Relaxed structures: Im-3m Nb(100) on P-62m Pd2Ge(10-11)

4 cells of Nb(100) on 1 of Pd2Ge(10-11), with [010] along [1-210]; the film is strained by +2.4% and +1.2% in the plane and −2.0% along its normal. The learned potential PET-MAD placed the film on the substrate, for up to three pairs of terminations. DFT then relaxed up to 6 Å on each side of the interface, with the rest of the substrate held and the rest of the film rigid, and the same atoms of each slab alone.

The interface (Ge12Nb28Pd24), relaxed in r2SCAN+rVV10:
64
Lattice="6.6682 0 0 3.3341 6.7447 0 0 0 35.84" pbc="T T F"
Pd 4.64 2.196 7.043
Pd 8.419 6.139 7.23
Pd 7.927 3.254 7.537
Pd 2.421 0.708 7.912
Ge 6.672 1.088 8.025
Ge 6.496 5.173 8.245
Pd 4.021 5.271 8.519
Ge 3.269 2.84 8.975
Pd 5.752 3.099 9.349
Pd 4.614 0.602 9.731
Pd 8.371 4.563 9.962
Pd 1.336 1.669 10.348
Pd 5.783 5.803 10.697
Ge 3.335 6.155 10.933
Pd 3.995 3.637 11.504
Ge 6.676 3.632 11.517
Ge 3.326 1.024 11.96
Pd 5.776 1.377 12.169
Pd 7.979 5.544 12.648
Pd 1.771 2.674 13.011
Pd 4.659 6.517 13.313
Pd 5.751 3.906 13.794
Ge 3.322 4.336 14.034
Pd 4.012 1.606 14.404
Ge 6.658 1.626 14.412
Ge 6.681 5.973 14.93
Pd 9.138 6.206 15.418
Pd 7.955 3.69 15.641
Pd 1.548 0.834 16.11
Pd 4.994 4.858 16.338
Pd 5.735 2.233 16.608
Ge 3.292 2.473 16.668
Pd 3.755 0.083 17.51
Pd 2.812 4.505 17.884
Ge 6.44 0.359 17.992
Ge 6.73 4.131 18.021
Nb 1.599 2.18 18.989
Nb 4.749 2.373 19.211
Nb 4.927 5.705 19.273
Nb 8.135 5.783 19.727
Nb 3.152 0.702 20.887
Nb 6.575 0.713 20.857
Nb 3.214 4.001 20.891
Nb 6.494 3.97 20.874
Nb 1.542 2.341 22.45
Nb 4.874 2.362 22.467
Nb 4.876 5.724 22.535
Nb 8.225 5.708 22.568
Nb 3.219 0.664 24.11
Nb 6.553 0.664 24.11
Nb 3.219 4.036 24.11
Nb 6.553 4.036 24.11
Nb 1.552 2.351 25.742
Nb 4.887 2.351 25.742
Nb 4.887 5.724 25.742
Nb 8.221 5.724 25.742
Nb 3.217 0.662 27.385
Nb 6.551 0.662 27.385
Nb 3.217 4.034 27.385
Nb 6.551 4.034 27.385
Nb 1.547 2.344 28.805
Nb 4.881 2.344 28.805
Nb 4.881 5.717 28.805
Nb 8.216 5.717 28.805

The strained slab of Im-3m Nb(100) alone (Nb28), relaxed in r2SCAN+rVV10:
28
Lattice="6.6682 0 0 3.3341 6.7447 0 0 0 22.4" pbc="T T F"
Nb 1.54 2.33 6.547
Nb 4.874 2.33 6.547
Nb 4.874 5.702 6.547
Nb 8.208 5.702 6.547
Nb 3.208 0.645 7.928
Nb 6.542 0.645 7.928
Nb 3.208 4.018 7.928
Nb 6.542 4.018 7.928
Nb 1.542 2.333 9.575
Nb 4.876 2.333 9.575
Nb 4.876 5.705 9.575
Nb 8.21 5.705 9.575
Nb 3.211 0.648 11.196
Nb 6.545 0.648 11.196
Nb 3.211 4.02 11.196
Nb 6.545 4.02 11.196
Nb 1.545 2.335 12.828
Nb 4.879 2.335 12.828
Nb 4.879 5.708 12.828
Nb 8.213 5.708 12.828
Nb 3.209 0.646 14.472
Nb 6.543 0.646 14.472
Nb 3.209 4.018 14.472
Nb 6.543 4.018 14.472
Nb 1.54 2.328 15.891
Nb 4.874 2.328 15.891
Nb 4.874 5.701 15.891
Nb 8.208 5.701 15.891

The interface (Ge12Nb28Pd24), relaxed in r2SCAN+rVV10:
64
Lattice="6.6682 0 0 3.3341 6.7447 0 0 0 35.84" pbc="T T F"
Pd 7.976 5.008 6.955
Pd 2.493 2.502 7.331
Ge 6.758 2.837 7.395
Ge 3.39 0.297 7.593
Pd 0.7 0.397 7.919
Ge 3.337 4.599 8.314
Pd 5.724 4.904 8.505
Pd 4.829 2.263 8.82
Pd 8.425 6.298 9.344
Pd 7.967 3.492 9.652
Pd 2.522 0.915 9.976
Ge 6.71 1.184 10.293
Pd 4.056 5.421 10.774
Ge 6.639 5.434 10.774
Ge 3.339 2.858 11.23
Pd 5.768 3.181 11.435
Pd 4.632 0.621 11.957
Pd 8.453 4.501 12.243
Pd 1.31 1.657 12.562
Pd 5.824 5.852 13.09
Ge 3.322 6.204 13.136
Ge 6.688 3.656 13.823
Pd 4.07 3.724 13.913
Ge 3.37 1.202 14.067
Pd 5.764 1.454 14.405
Pd 8.147 5.486 14.965
Pd 1.743 2.549 15.28
Pd 4.3 6.383 15.451
Pd 6.018 4.062 16.286
Ge 3.344 4.172 16.4
Ge 3.198 0.023 16.566
Ge 6.462 1.436 16.754
Pd 4.419 2.307 17.847
Pd 8.442 5.829 17.816
Pd 1.617 2.596 17.984
Pd 4.632 5.834 18.057
Nb 6.44 4.137 19.265
Nb 3.087 0.697 19.425
Nb 6.432 0.852 19.451
Nb 3.146 4.149 19.497
Nb 1.464 2.469 21.01
Nb 4.807 2.475 20.982
Nb 4.804 5.827 21.038
Nb 8.118 5.815 20.969
Nb 3.154 0.768 22.613
Nb 6.473 0.786 22.607
Nb 3.152 4.148 22.588
Nb 6.49 4.146 22.593
Nb 1.496 2.466 24.226
Nb 4.83 2.466 24.226
Nb 4.83 5.838 24.226
Nb 8.164 5.838 24.226
Nb 3.164 0.78 25.858
Nb 6.498 0.78 25.858
Nb 3.164 4.153 25.858
Nb 6.498 4.153 25.858
Nb 1.494 2.463 27.501
Nb 4.828 2.463 27.501
Nb 4.828 5.836 27.501
Nb 8.162 5.836 27.501
Nb 3.159 0.773 28.921
Nb 6.493 0.773 28.921
Nb 3.159 4.146 28.921
Nb 6.493 4.146 28.921

The interface (Ge12Nb28Pd24), relaxed in r2SCAN+rVV10:
64
Lattice="6.6682 0 0 3.3341 6.7447 0 0 0 35.84" pbc="T T F"
Pd 8.505 6.112 6.927
Pd 7.947 3.228 7.238
Pd 2.474 0.718 7.667
Ge 6.718 1.045 7.759
Ge 6.534 5.179 7.889
Pd 4.058 5.276 8.23
Ge 3.3 2.838 8.624
Pd 5.721 3.07 8.881
Pd 4.669 0.585 9.386
Pd 8.377 4.55 9.623
Pd 1.295 1.681 10.007
Pd 5.804 5.816 10.346
Ge 3.344 6.144 10.622
Pd 4.017 3.613 11.11
Ge 6.651 3.624 11.126
Ge 3.329 1.036 11.6
Pd 5.774 1.393 11.828
Pd 7.979 5.544 12.285
Pd 1.784 2.7 12.604
Pd 4.545 6.559 12.882
Pd 5.796 4.041 13.499
Ge 3.337 4.407 13.638
Ge 6.67 1.807 14.147
Pd 4.067 1.872 14.151
Ge 6.675 6.155 14.319
Pd 9.071 6.362 14.921
Pd 8.286 3.508 15.248
Pd 1.694 0.682 15.539
Pd 4.208 4.715 16.285
Pd 5.892 2.062 16.548
Ge 3.392 2.224 16.552
Pd 7.017 5.442 16.659
Ge 9.238 6.557 17.522
Pd 2.033 3.757 17.99
Pd 2.105 0.406 18.106
Ge 5.729 3.896 18.163
Nb 3.95 2.051 19.313
Nb 7.2 2.033 19.421
Nb 3.881 5.354 19.44
Nb 7.269 5.595 19.508
Nb 5.6 0.39 20.979
Nb 2.252 3.724 21.02
Nb 5.589 3.776 20.982
Nb 2.244 0.418 21.066
Nb 3.941 2.086 22.62
Nb 7.263 2.081 22.586
Nb 3.933 5.431 22.642
Nb 7.269 5.454 22.631
Nb 2.276 0.395 24.233
Nb 5.61 0.395 24.233
Nb 2.276 3.767 24.233
Nb 5.61 3.767 24.233
Nb 3.944 2.083 25.865
Nb 7.278 2.083 25.865
Nb 3.944 5.455 25.865
Nb 7.278 5.455 25.865
Nb 2.274 0.393 27.509
Nb 5.609 0.393 27.509
Nb 2.274 3.765 27.509
Nb 5.609 3.765 27.509
Nb 3.939 2.075 28.928
Nb 7.273 2.075 28.928
Nb 3.939 5.448 28.928
Nb 7.273 5.448 28.928
